Relaxed surfaces of WB (Cmcm)

Miller indices refer to the conventional cell with roughly a = 3.2 Å, b = 8.5 Å, c = 3.1 Å. A slab's termination, or an adsorbate's site, needn't be the most stable one. Unless it was free, the lattice is the bulk crystal's, which may come from another functional.

A (130) slab (8 B and 8 W atoms), relaxed in r2SCAN:
16
Lattice="3.0962 0 0 0 6.3529 0 0 0 21.8246" pbc="T T F"
B 0.774 3.907 7.394
B 2.322 3.247 7.54
W 0.774 1.619 7.789
W 2.322 5.528 7.944
B 0.774 6.232 9.46
W 0.774 3.866 9.755
W 2.322 1.542 10.005
B 2.322 5.507 10.216
B 0.774 2.297 11.609
W 0.774 6.262 11.82
W 2.322 3.938 12.07
B 2.322 1.572 12.365
W 0.774 2.276 13.881
W 2.322 6.185 14.036
B 0.774 4.557 14.284
B 2.322 3.897 14.43

A (130) slab with O added as an adsorbate (16 B, 1 O and 16 W atoms), relaxed in r2SCAN with the first 16 atoms held:
33
Lattice="6.1924 0 0 0 6.3529 0 0 0 21.8246" pbc="T T F"
B 0.774 3.907 6.144
B 3.87 3.907 6.144
B 2.322 3.247 6.29
B 5.418 3.247 6.29
W 0.774 1.619 6.539
W 3.87 1.619 6.539
W 2.322 5.528 6.694
W 5.418 5.528 6.694
B 0.774 6.232 8.21
B 3.87 6.232 8.21
W 0.774 3.866 8.505
W 3.87 3.866 8.505
W 2.322 1.542 8.755
W 5.418 1.542 8.755
B 2.322 5.507 8.966
B 5.418 5.507 8.966
B 0.775 2.294 10.372
B 3.871 2.283 10.367
W 0.774 6.253 10.555
W 3.87 6.269 10.553
W 2.323 3.939 10.837
W 5.417 3.939 10.837
B 2.316 1.562 11.129
B 5.423 1.562 11.129
W 3.87 2.269 12.618
W 0.774 2.267 12.653
W 2.305 6.147 12.833
W 5.436 6.148 12.833
B 0.774 4.46 12.919
B 3.87 4.533 12.926
B 2.328 3.877 13.205
B 5.413 3.877 13.205
O 0.774 0.695 13.919

A (130) slab with O added as an adsorbate (16 B, 1 O and 16 W atoms), relaxed in r2SCAN with the first 16 atoms held:
33
Lattice="6.1924 0 0 0 6.3529 0 0 0 21.8246" pbc="T T F"
B 0.774 3.907 6.144
B 3.87 3.907 6.144
B 2.322 3.247 6.29
B 5.418 3.247 6.29
W 0.774 1.619 6.539
W 3.87 1.619 6.539
W 2.322 5.528 6.694
W 5.418 5.528 6.694
B 0.774 6.232 8.21
B 3.87 6.232 8.21
W 0.774 3.866 8.505
W 3.87 3.866 8.505
W 2.322 1.542 8.755
W 5.418 1.542 8.755
B 2.322 5.507 8.966
B 5.418 5.507 8.966
B 0.764 2.296 10.367
B 3.88 2.296 10.367
W 0.769 6.253 10.576
W 3.875 6.253 10.576
W 2.322 3.923 10.803
W 5.418 3.94 10.806
B 2.322 1.569 11.094
B 5.418 1.573 11.136
W 0.79 2.262 12.669
W 3.854 2.262 12.669
W 2.322 6.2 12.809
W 5.418 6.157 12.759
B 2.322 4.006 13.105
B 0.769 4.552 13.061
B 3.875 4.552 13.061
B 5.418 3.869 13.175
O 2.322 1.475 13.96

A (130) slab (16 B and 16 W atoms), relaxed in r2SCAN with the first 16 atoms held:
32
Lattice="6.1924 0 0 0 6.3529 0 0 0 21.8246" pbc="T T F"
B 0.774 3.907 6.144
B 3.87 3.907 6.144
B 2.322 3.247 6.29
B 5.418 3.247 6.29
W 0.774 1.619 6.539
W 3.87 1.619 6.539
W 2.322 5.528 6.694
W 5.418 5.528 6.694
B 0.774 6.232 8.21
B 3.87 6.232 8.21
W 0.774 3.866 8.505
W 3.87 3.866 8.505
W 2.322 1.542 8.755
W 5.418 1.542 8.755
B 2.322 5.507 8.966
B 5.418 5.507 8.966
B 0.774 2.298 10.362
B 3.87 2.297 10.362
W 0.774 6.266 10.571
W 3.87 6.265 10.571
W 2.322 3.939 10.822
W 5.418 3.939 10.822
B 2.322 1.575 11.117
B 5.418 1.575 11.117
W 0.774 2.278 12.632
W 3.87 2.278 12.632
W 2.322 6.183 12.787
W 5.419 6.183 12.787
B 0.774 4.554 13.035
B 3.87 4.554 13.028
B 2.322 3.896 13.183
B 5.418 3.896 13.183

A (130) slab (16 B and 16 W atoms), relaxed in HSE06+D4 with the first 16 atoms held:
32
Lattice="6.1924 0 0 0 6.3529 0 0 0 21.8246" pbc="T T F"
B 0.774 3.907 6.144
B 3.87 3.907 6.144
B 2.322 3.247 6.29
B 5.418 3.247 6.29
W 0.774 1.619 6.539
W 3.87 1.619 6.539
W 2.322 5.528 6.694
W 5.418 5.528 6.694
B 0.774 6.232 8.21
B 3.87 6.232 8.21
W 0.774 3.866 8.505
W 3.87 3.866 8.505
W 2.322 1.542 8.755
W 5.418 1.542 8.755
B 2.322 5.507 8.966
B 5.418 5.507 8.966
B 0.774 2.297 10.325
B 3.87 2.297 10.325
W 0.774 6.251 10.551
W 3.87 6.251 10.551
W 2.322 3.937 10.771
W 5.418 3.937 10.771
B 2.322 1.571 11.087
B 5.418 1.571 11.087
W 0.774 2.281 12.578
W 3.87 2.281 12.578
W 2.322 6.189 12.734
W 5.418 6.189 12.734
B 0.774 4.568 12.935
B 3.87 4.568 12.935
B 2.322 3.906 13.109
B 5.418 3.906 13.109

A (130) slab with O added as an adsorbate (16 B, 1 O and 16 W atoms), relaxed in HSE06+D4 with the first 16 atoms held:
33
Lattice="6.1924 0 0 0 6.3529 0 0 0 21.8246" pbc="T T F"
B 0.774 3.907 6.144
B 3.87 3.907 6.144
B 2.322 3.247 6.29
B 5.418 3.247 6.29
W 0.774 1.619 6.539
W 3.87 1.619 6.539
W 2.322 5.528 6.694
W 5.418 5.528 6.694
B 0.774 6.232 8.21
B 3.87 6.232 8.21
W 0.774 3.866 8.505
W 3.87 3.866 8.505
W 2.322 1.542 8.755
W 5.418 1.542 8.755
B 2.322 5.507 8.966
B 5.418 5.507 8.966
B 0.775 2.294 10.348
B 3.871 2.291 10.341
W 0.774 6.253 10.527
W 3.87 6.271 10.524
W 2.32 3.952 10.802
W 5.42 3.952 10.802
B 2.317 1.563 11.1
B 5.422 1.563 11.1
W 0.774 2.272 12.593
W 3.87 2.28 12.564
B 0.774 4.462 12.826
W 2.303 6.146 12.784
W 5.437 6.146 12.784
B 3.87 4.535 12.905
B 2.326 3.882 13.148
B 5.414 3.882 13.148
O 0.774 0.685 13.844
